Relaxed point defects in Ga4SnAs2Te (I-42m)

Each is one defect in a periodic cell, named by the atoms that it adds and removes. Nearby atoms may have rearranged, and its site needn't be the most stable one. Unless it was free, the lattice is the bulk crystal's, which may come from another functional.

As in place of one Sn atom (As33Ga64Sn15Te16, charge +1), relaxed in r2SCAN+rVV10:
128
Lattice="11.7795 11.7795 0 -11.7795 11.7795 0 -11.7795 0 11.93" pbc="T T T"
Te -2.918 2.932 -0.001
Sn -5.886 5.888 0.008
Sn -0.002 5.9 0
Te -8.848 8.869 0.005
Sn -5.88 11.78 0.002
Sn 0.001 11.781 0
Te -2.94 14.736 0
Te 2.947 14.737 -0.001
Sn 0.004 17.664 0.002
Ga -1.375 22.185 1.547
Ga -1.416 4.49 1.608
Ga -4.472 7.311 1.612
Ga 1.417 7.311 1.613
Ga -7.289 10.37 1.614
Ga -1.41 10.373 1.618
Ga 4.475 10.369 1.618
Ga -10.402 13.159 1.551
Ga -4.47 13.202 1.613
Ga 1.415 13.198 1.615
Ga 7.294 13.2 1.602
Ga -7.308 16.254 1.62
Ga -1.41 16.259 1.618
Ga 4.477 16.258 1.617
Ga -4.472 19.089 1.62
Ga 1.422 19.082 1.606
As -2.909 0.018 2.936
As -0.014 2.916 2.94
As -11.76 8.873 2.94
As -8.866 11.766 2.945
As -5.886 2.946 2.984
As -8.833 5.891 2.985
As -2.945 5.889 2.983
As 2.944 5.891 2.982
As -5.886 8.835 2.986
As 0.001 8.835 2.984
As 5.892 8.839 2.983
As -2.946 11.781 2.984
As 2.946 11.78 2.985
As -5.887 14.727 2.983
As 0.002 14.727 2.987
As -2.94 17.672 2.982
Ga -7.419 7.425 4.348
Ga -13.313 13.318 4.345
Ga -7.439 13.323 4.329
Ga -1.527 13.311 4.347
Ga -10.243 16.124 4.334
Ga -1.533 19.229 4.325
Ga -4.334 22.032 4.33
Ga -4.358 4.363 4.352
Ga -1.528 7.422 4.351
Ga -10.247 10.253 4.355
Ga -4.357 10.255 4.357
Ga 1.528 10.256 4.353
Ga 4.363 13.311 4.351
Ga -4.356 16.145 4.36
Ga 1.53 16.144 4.357
Ga -7.421 19.207 4.356
Te -5.886 0.004 5.963
Sn -8.83 2.945 5.967
Sn -2.948 2.945 5.963
Te -11.782 5.904 5.964
Te -5.887 5.9 5.964
Te 0.007 5.903 5.964
Sn -14.717 8.842 5.962
Sn -8.832 8.831 5.965
Sn -2.945 8.83 5.967
Sn 2.94 8.842 5.968
Te -11.778 11.794 5.952
Te -5.886 11.794 5.964
Te 0.003 11.793 5.975
Sn -8.84 14.719 5.965
Sn -2.936 14.719 5.965
Te -5.889 17.681 5.963
Ga -7.418 4.364 7.577
Ga -10.25 7.425 7.578
Ga -4.357 7.424 7.583
Ga -13.305 10.257 7.575
Ga -7.418 10.256 7.573
Ga -1.53 10.252 7.575
Ga -16.139 13.311 7.577
Ga -10.25 13.311 7.58
Ga -4.336 13.323 7.6
Ga 1.536 13.318 7.583
Ga -13.307 16.143 7.571
Ga -7.419 16.144 7.569
Ga -1.533 16.124 7.595
Ga -10.241 19.227 7.603
Ga -4.358 19.208 7.571
Ga -7.442 22.033 7.597
As -5.89 2.947 8.946
As -14.722 5.893 8.945
As -8.833 5.891 8.946
As -2.943 5.89 8.945
As -17.671 8.839 8.945
As -11.78 8.836 8.944
As -5.89 8.835 8.945
As -14.724 11.78 8.944
As -8.832 11.781 8.944
As -11.778 14.727 8.943
As -5.89 14.724 8.948
As -8.834 17.671 8.948
As -8.867 0.019 8.994
As -11.764 2.915 8.989
As -0.015 8.871 8.988
As -2.911 11.765 8.986
Ga -10.365 4.495 10.319
Ga -13.197 7.312 10.314
Ga -7.305 7.31 10.317
Ga -16.254 10.37 10.31
Ga -10.367 10.372 10.31
Ga -4.483 10.365 10.319
Ga -19.071 13.202 10.326
Ga -13.192 13.197 10.313
Ga -7.306 13.198 10.316
Ga -16.252 16.257 10.313
Ga -10.364 16.257 10.312
Ga -4.471 16.257 10.305
Ga -13.194 19.077 10.322
Ga -7.303 19.089 10.309
Ga -1.375 13.159 10.378
Ga -10.4 22.183 10.381
As -11.777 0.004 11.928
Te -8.86 2.933 11.926
Sn -5.891 5.888 11.923
Te -14.723 8.848 11.929
Te -8.834 8.847 11.928
Te -2.922 8.865 11.923
Sn -5.896 11.777 11.928

Te in place of one As atom (As31Ga64Sn16Te17, charge +1), relaxed in r2SCAN+rVV10:
128
Lattice="11.7795 11.7795 0 -11.7795 11.7795 0 -11.7795 0 11.93" pbc="T T T"
Te -8.841 8.839 0.001
Te -2.944 8.844 0
Te 2.944 8.84 0.002
Sn -5.881 11.772 -0.001
Sn 0.004 11.778 0.003
Te -2.948 14.732 0.001
Te 2.942 14.73 0
Sn -0.005 17.659 0.003
Sn 5.879 17.667 -0.001
Ga -1.559 4.628 1.478
Ga -10.22 13.038 1.481
Ga -4.5 7.326 1.598
Ga 1.41 7.326 1.623
Ga -7.278 10.345 1.599
Ga -1.417 10.377 1.608
Ga 4.473 10.369 1.619
Ga -4.471 13.19 1.61
Ga 1.412 13.196 1.616
Ga 7.272 13.193 1.618
Ga -7.279 16.26 1.625
Ga -1.415 16.253 1.615
Ga 4.469 16.259 1.61
Ga -4.477 19.077 1.618
Ga 1.415 19.071 1.609
Ga -1.414 22.119 1.615
Te 0.004 2.956 2.984
As -2.99 5.928 2.996
As 2.984 5.936 2.972
As -5.89 8.833 2.99
As 5.889 8.833 2.975
As -0.001 8.854 2.981
As -8.789 11.735 3.001
As 8.79 11.729 2.959
As -2.944 11.778 2.984
As 2.941 11.778 2.982
As -5.872 14.725 2.983
As -0.001 14.724 2.982
As 5.871 14.722 2.984
As -2.945 17.663 2.982
As 2.942 17.662 2.984
As -0.001 20.595 2.979
Ga -4.377 4.354 4.344
Ga -7.422 7.416 4.343
Ga -1.532 7.448 4.337
Ga -10.246 10.218 4.345
Ga -4.354 10.249 4.347
Ga -7.396 13.311 4.341
Ga -1.528 13.311 4.346
Ga 1.533 10.257 4.359
Ga 4.348 13.308 4.353
Ga -4.351 16.142 4.36
Ga 1.527 16.137 4.352
Ga -7.399 19.231 4.368
Ga -1.535 19.193 4.351
Ga -4.38 22.004 4.366
Ga -13.463 13.159 4.475
Ga -10.091 16.286 4.495
Te -5.89 0.01 5.962
Sn -2.984 2.968 6.003
Te -11.781 5.894 5.962
Te -5.887 5.891 5.959
Te -0.009 5.931 5.979
Sn -8.829 8.817 5.971
Sn -2.951 8.833 5.97
Sn 2.948 8.845 5.973
Te -11.765 11.752 5.98
Te -5.888 11.779 5.963
Te -0.003 11.787 5.962
Sn -8.792 14.68 6.006
Sn -2.942 14.714 5.964
Sn 2.941 14.723 5.964
Te -5.888 17.677 5.965
Sn -2.945 20.601 5.967
Ga -7.424 4.355 7.575
Ga -10.255 7.416 7.578
Ga -4.358 7.418 7.58
Ga -13.323 10.234 7.59
Ga -7.424 10.247 7.58
Ga -1.526 10.251 7.575
Ga -16.156 13.303 7.598
Ga -10.262 13.314 7.6
Ga -4.358 13.315 7.576
Ga 1.534 13.307 7.57
Ga -13.295 16.133 7.593
Ga -7.403 16.148 7.595
Ga -1.538 16.144 7.57
Ga -10.233 19.217 7.59
Ga -4.36 19.204 7.582
Ga -7.415 22.035 7.584
As -8.836 0.002 8.947
As -8.838 5.884 8.946
As -11.777 8.834 8.945
As -5.891 8.829 8.947
As -0.004 8.827 8.943
As -14.724 11.778 8.949
As -8.837 11.779 8.948
As -2.945 11.779 8.942
As -0.002 14.722 8.926
As -14.721 17.662 8.944
As -8.833 17.669 8.949
As -2.946 17.67 8.945
As -5.891 20.612 8.949
As -5.895 2.947 8.951
As -11.781 14.721 8.97
As -5.887 14.719 8.952
Ga -10.367 4.459 10.296
Ga -13.204 7.322 10.302
Ga -7.307 7.302 10.316
Ga -16.254 10.363 10.31
Ga -10.37 10.368 10.315
Ga -4.475 10.366 10.309
Ga -19.067 13.18 10.307
Ga -13.2 13.19 10.328
Ga -7.311 13.201 10.318
Ga -1.412 13.205 10.295
Ga -16.252 16.251 10.314
Ga -10.361 16.261 10.32
Ga -4.491 16.271 10.303
Ga -13.189 19.077 10.316
Ga -7.306 19.089 10.317
Ga -10.357 22.127 10.295
Sn -11.745 5.926 11.892
Te -2.947 8.833 11.925
Sn -0.035 11.735 11.891
Sn -5.9 11.767 11.922
Te -20.58 14.737 11.914
Te -2.976 14.716 11.909
Sn -17.665 17.667 11.926

As in place of one Te atom (As33Ga64Sn16Te15, charge -1), relaxed in r2SCAN+rVV10:
128
Lattice="11.7795 11.7795 0 -11.7795 11.7795 0 -11.7795 0 11.93" pbc="T T T"
Te -2.941 2.95 0.01
Te 2.943 2.951 0.007
Sn -0.008 5.886 0.001
Te -8.834 8.842 0.005
Sn -11.777 11.776 0.024
Sn -5.889 11.767 0
Sn 5.893 11.787 0.001
Sn -5.885 17.672 0.001
Sn 0.011 17.666 -0.001
Sn 5.89 17.663 0
Te -2.935 20.63 0.01
Ga -1.395 4.458 1.639
Ga -4.473 7.306 1.609
Ga 1.417 7.306 1.605
Ga -7.319 10.38 1.636
Ga -1.407 10.374 1.606
Ga 4.482 10.368 1.611
Ga -10.363 13.195 1.644
Ga -4.477 13.198 1.606
Ga 1.408 13.189 1.602
Ga 7.326 13.175 1.638
Ga -7.299 16.263 1.613
Ga -1.413 16.262 1.612
Ga 4.475 16.251 1.614
Ga -4.473 19.089 1.615
Ga 1.4 19.101 1.634
Ga -1.408 22.146 1.653
As -2.941 5.889 2.98
As 2.947 5.894 2.981
As -5.887 8.836 2.98
As 0.002 8.837 2.978
As -11.759 8.859 3.032
As -14.691 11.792 3.034
As -8.856 11.768 3.027
As -2.944 11.781 2.977
As 2.944 11.779 2.978
As -11.783 14.698 3.029
As -5.887 14.727 2.981
As 0.001 14.723 2.979
As 5.892 14.718 2.983
As -2.942 17.671 2.985
As 2.944 17.667 2.98
As -5.886 20.618 2.987
Ga -7.427 7.43 4.347
Ga -1.527 7.423 4.349
Ga -7.431 13.327 4.347
Ga -1.531 13.314 4.347
Ga -7.419 19.205 4.348
Ga -4.348 4.351 4.351
Ga -4.357 10.254 4.352
Ga 1.533 10.25 4.351
Ga 4.361 13.307 4.351
Ga -10.233 16.131 4.351
Ga -4.356 16.142 4.351
Ga 1.53 16.14 4.354
Ga -1.538 19.218 4.353
Ga -4.337 22.02 4.358
Ga -10.363 10.377 4.507
Ga -13.18 13.194 4.506
Sn -8.853 8.854 5.939
Sn -14.701 14.699 5.943
Te -5.884 0.008 5.968
Sn -8.833 2.941 5.965
Te -11.776 5.898 5.966
Te -5.887 5.898 5.964
Te 0.001 5.894 5.963
Sn -2.943 8.834 5.964
Sn 2.944 8.832 5.966
Sn -14.7 8.851 5.994
As -11.776 11.778 5.964
Te -5.889 11.789 5.961
Te 0.003 11.789 5.965
Sn -8.857 14.698 5.984
Sn -2.943 14.721 5.966
Te -5.889 17.677 5.966
Ga -13.188 10.375 7.424
Ga -10.372 13.194 7.423
Ga -7.42 4.362 7.58
Ga -10.235 7.44 7.578
Ga -4.357 7.425 7.583
Ga -7.434 10.242 7.574
Ga -1.531 10.251 7.579
Ga -16.123 13.328 7.581
Ga -4.358 13.31 7.58
Ga 1.535 13.315 7.583
Ga -13.325 16.129 7.576
Ga -7.432 16.128 7.577
Ga -1.527 16.14 7.577
Ga -10.251 19.2 7.58
Ga -4.349 19.21 7.583
Ga -7.421 22.033 7.576
As -5.889 2.947 8.949
As -8.833 5.892 8.947
As -2.944 5.893 8.949
As -17.67 8.837 8.949
As -5.89 8.837 8.946
As -11.793 8.86 8.9
As -14.699 11.768 8.901
As -8.861 11.794 8.899
As -11.773 14.696 8.898
As -5.889 14.72 8.949
As -8.838 17.667 8.95
As -11.777 2.944 8.953
As -14.719 5.889 8.95
As 0 8.836 8.951
As -20.613 11.781 8.953
As -2.941 11.78 8.953
Ga -10.362 4.482 10.318
Ga -13.175 7.323 10.296
Ga -7.3 7.307 10.318
Ga -16.236 10.381 10.292
Ga -10.364 10.369 10.278
Ga -4.475 10.366 10.319
Ga -19.079 13.199 10.323
Ga -13.192 13.193 10.284
Ga -7.319 13.178 10.295
Ga -1.405 13.19 10.329
Ga -10.384 16.236 10.289
Ga -16.254 16.26 10.317
Ga -4.47 16.253 10.315
Ga -13.194 19.085 10.324
Ga -7.305 19.085 10.319
Ga -10.37 22.153 10.323
Te -14.721 8.843 11.923
Te -8.837 8.851 11.92
Sn -11.778 11.775 11.907
Te -14.715 14.728 11.922
Te -8.836 14.729 11.92

Ga in place of one Sn atom (As32Ga65Sn15Te16, charge -1), relaxed in r2SCAN+rVV10:
128
Lattice="11.7795 11.7795 0 -11.7795 11.7795 0 -11.7795 0 11.93" pbc="T T T"
Te -2.932 2.94 0.003
Sn 0 5.879 0.001
Te -2.944 8.846 0.001
Te 2.947 8.846 0
Te 8.852 8.859 0.009
Sn -5.9 11.78 -0.001
Sn -0.001 11.779 0
Sn 5.901 11.779 0.001
Te -2.944 14.735 -0.001
Te 2.946 14.735 0.002
Sn -5.89 17.669 0.005
Sn 0 17.679 0.001
Ga -10.469 13.1 1.51
Ga -1.315 22.254 1.52
Ga -1.419 4.471 1.62
Ga -4.478 7.307 1.615
Ga 1.409 7.305 1.61
Ga -7.314 10.365 1.617
Ga -1.412 10.371 1.617
Ga 4.481 10.375 1.614
Ga -4.48 13.193 1.61
Ga 1.413 13.197 1.612
Ga 7.313 13.203 1.617
Ga -7.314 16.247 1.603
Ga -1.408 16.264 1.614
Ga 4.48 16.265 1.619
Ga -4.466 19.097 1.603
Ga 1.419 19.101 1.613
As -5.89 2.949 2.984
As 0.003 2.927 2.957
As -8.836 5.894 2.982
As -2.945 5.894 2.984
As 2.942 5.888 2.98
As -5.889 8.838 2.983
As 0 8.837 2.985
As 5.892 8.837 2.983
As -8.858 11.786 2.952
As -2.945 11.781 2.984
As 2.945 11.783 2.984
As 8.851 11.776 2.96
As -5.892 14.724 2.982
As 0.002 14.726 2.985
As -2.944 17.673 2.983
As -0.007 20.637 2.955
Ga -10.246 10.25 4.334
Ga -13.315 13.318 4.332
Ga -7.437 13.301 4.331
Ga -10.259 16.128 4.337
Ga -7.425 19.205 4.347
Ga -1.52 19.22 4.332
Ga -4.344 22.041 4.339
Ga -4.358 4.365 4.355
Ga -7.423 7.429 4.35
Ga -1.533 7.426 4.355
Ga -4.359 10.252 4.358
Ga 1.531 10.255 4.358
Ga -1.531 13.316 4.355
Ga 4.359 13.319 4.353
Ga -4.356 16.14 4.353
Ga 1.533 16.146 4.356
Te -5.889 0.008 5.965
Te -11.784 5.902 5.964
Te -5.888 5.905 5.966
Te 0.007 5.901 5.967
Sn -8.84 8.843 5.961
Sn -2.938 8.844 5.971
Te -11.78 11.791 5.961
Te -5.888 11.797 5.966
Te 0.003 11.792 5.971
Sn -14.719 14.721 5.961
Sn -8.833 14.723 5.957
Sn -2.946 14.724 5.974
Sn 2.94 14.722 5.969
Te -5.889 17.68 5.966
Sn -8.836 20.613 5.971
Sn -2.944 20.613 5.959
Ga -7.421 4.364 7.576
Ga -10.244 7.426 7.576
Ga -4.354 7.43 7.581
Ga -13.31 10.253 7.573
Ga -7.419 10.252 7.574
Ga -1.531 10.252 7.599
Ga -16.137 13.319 7.577
Ga -10.247 13.316 7.576
Ga -4.34 13.301 7.6
Ga 1.537 13.32 7.598
Ga -13.312 16.144 7.575
Ga -7.423 16.138 7.579
Ga -1.52 16.128 7.593
Ga -10.258 19.221 7.599
Ga -4.354 19.206 7.583
Ga -7.435 22.04 7.591
As -5.889 2.948 8.947
As -8.834 5.894 8.948
As -2.943 5.893 8.95
As -17.672 8.837 8.949
As -11.78 8.836 8.946
As -5.89 8.838 8.949
As -14.725 11.783 8.947
As -8.834 11.782 8.948
As -11.78 14.727 8.947
As -5.886 14.723 8.95
As -8.835 17.673 8.949
As -11.783 2.926 8.974
As -14.721 5.889 8.95
As -20.63 11.776 8.971
As -2.92 11.788 8.981
As -11.772 20.636 8.977
Ga -10.36 4.471 10.311
Ga -13.189 7.305 10.321
Ga -7.3 7.306 10.316
Ga -16.26 10.374 10.316
Ga -10.366 10.37 10.314
Ga -4.462 10.363 10.314
Ga -19.093 13.204 10.314
Ga -13.193 13.198 10.317
Ga -7.299 13.193 10.321
Ga -4.465 16.248 10.325
Ga -16.258 16.264 10.312
Ga -10.369 16.264 10.317
Ga -13.198 19.101 10.318
Ga -7.313 19.096 10.329
Ga -1.311 13.102 10.424
Ga -10.46 22.251 10.41
Te -8.849 2.939 11.927
Sn -17.667 5.89 11.927
Te -20.628 8.858 11.924
Ga -11.777 23.553 11.929

Sn in place of one As atom (As31Ga64Sn17Te16, charge -1), relaxed in r2SCAN+rVV10:
128
Lattice="11.7795 11.7795 0 -11.7795 11.7795 0 -11.7795 0 11.93" pbc="T T T"
Sn -0.041 5.895 -0.001
Te -2.943 8.837 0.003
Sn -11.738 11.775 0.001
Sn 0 11.774 0.003
Sn 5.884 11.778 0.001
Te -2.949 14.733 0.002
Te 2.947 14.735 0.002
Sn -5.887 17.673 0.003
Sn -0.003 17.667 0
Ga -1.496 4.516 1.594
Ga -4.493 7.319 1.62
Ga 1.409 7.287 1.611
Ga -7.281 10.347 1.621
Ga -1.414 10.365 1.619
Ga 4.472 10.366 1.612
Ga -10.266 13.161 1.584
Ga -4.485 13.193 1.612
Ga 1.413 13.196 1.611
Ga 7.303 13.196 1.61
Ga -7.301 16.263 1.617
Ga -1.414 16.258 1.615
Ga 4.483 16.263 1.614
Ga -4.471 19.092 1.609
Ga 1.412 19.085 1.612
Ga -1.408 22.168 1.612
As -5.888 2.947 2.985
As -2.982 5.925 2.978
As -5.889 8.831 2.989
As 0.002 8.832 2.984
As 5.891 8.837 2.977
As -8.795 11.736 2.973
As -2.947 11.781 2.982
As 2.943 11.779 2.984
Sn -11.773 14.715 2.988
As -5.892 14.724 2.986
As -0.001 14.724 2.984
As -8.794 17.709 2.992
As -2.944 17.671 2.983
As 2.944 17.667 2.983
As -0.002 20.614 2.979
As -2.983 23.523 2.989
Ga -7.442 13.318 4.349
Ga 4.359 13.315 4.348
Ga -7.403 19.227 4.344
Ga -4.376 22.016 4.344
Ga -4.339 4.355 4.357
Ga -7.415 7.417 4.352
Ga -1.535 7.423 4.351
Ga -10.246 10.247 4.351
Ga 1.533 10.246 4.355
Ga -4.364 10.256 4.357
Ga -13.349 13.222 4.38
Ga -1.533 13.314 4.351
Ga -4.36 16.142 4.352
Ga 1.529 16.142 4.354
Ga -10.214 16.239 4.381
Ga -1.537 19.212 4.35
Te -5.888 0.011 5.965
Sn -8.835 2.944 5.964
Te -11.782 5.902 5.962
Te -5.885 5.892 5.971
Te 0 5.928 6.002
Sn -14.733 8.838 5.97
Sn -8.832 8.827 5.962
Sn -2.946 8.839 5.964
Te -11.778 11.756 5.996
Te -5.894 11.796 5.968
Te 0.002 11.789 5.964
Sn -14.735 14.678 5.972
Sn -2.948 14.722 5.966
Sn -8.832 14.763 5.963
Te -5.893 17.679 5.963
Sn -8.83 20.611 5.972
Ga -7.426 4.365 7.581
Ga -10.247 7.427 7.58
Ga -4.357 7.427 7.58
Ga -13.303 10.248 7.581
Ga -7.424 10.252 7.575
Ga -1.534 10.252 7.579
Ga -16.153 13.328 7.604
Ga -10.243 13.331 7.565
Ga -4.356 13.311 7.587
Ga 1.532 13.317 7.579
Ga -13.321 16.126 7.564
Ga -7.411 16.124 7.591
Ga -1.533 16.14 7.576
Ga -10.253 19.208 7.588
Ga -4.358 19.198 7.582
Ga -7.421 22.037 7.579
As -11.78 2.946 8.946
As -2.947 5.886 8.944
As -17.67 8.835 8.949
As -11.776 8.843 8.939
As -5.891 8.837 8.947
As -0.005 8.827 8.941
As -14.723 11.781 8.948
As -8.835 11.789 8.94
As -11.782 14.724 8.95
As -8.834 17.667 8.946
As -8.836 0.002 8.95
As -5.902 2.953 8.958
As -14.721 5.89 8.952
As -8.841 5.893 8.952
As -2.937 11.783 8.957
As -5.882 14.724 8.955
Ga -10.382 4.49 10.326
Ga -13.177 7.319 10.303
Ga -7.304 7.309 10.318
Ga -16.248 10.367 10.315
Ga -10.364 10.374 10.307
Ga -4.477 10.372 10.314
Ga -19.08 13.202 10.314
Ga -13.191 13.195 10.322
Ga -7.302 13.196 10.315
Ga -1.398 13.193 10.336
Ga -4.475 16.247 10.31
Ga -16.259 16.263 10.315
Ga -10.368 16.258 10.315
Ga -13.196 19.084 10.315
Ga -7.308 19.084 10.318
Ga -10.383 22.138 10.297
Te -8.802 2.959 11.893
Sn -17.664 5.89 11.925
Te -20.615 8.844 11.929
Te -8.842 8.844 11.924
Te -2.938 8.849 11.925
Sn -17.671 11.769 11.925
Te -2.969 14.738 11.905
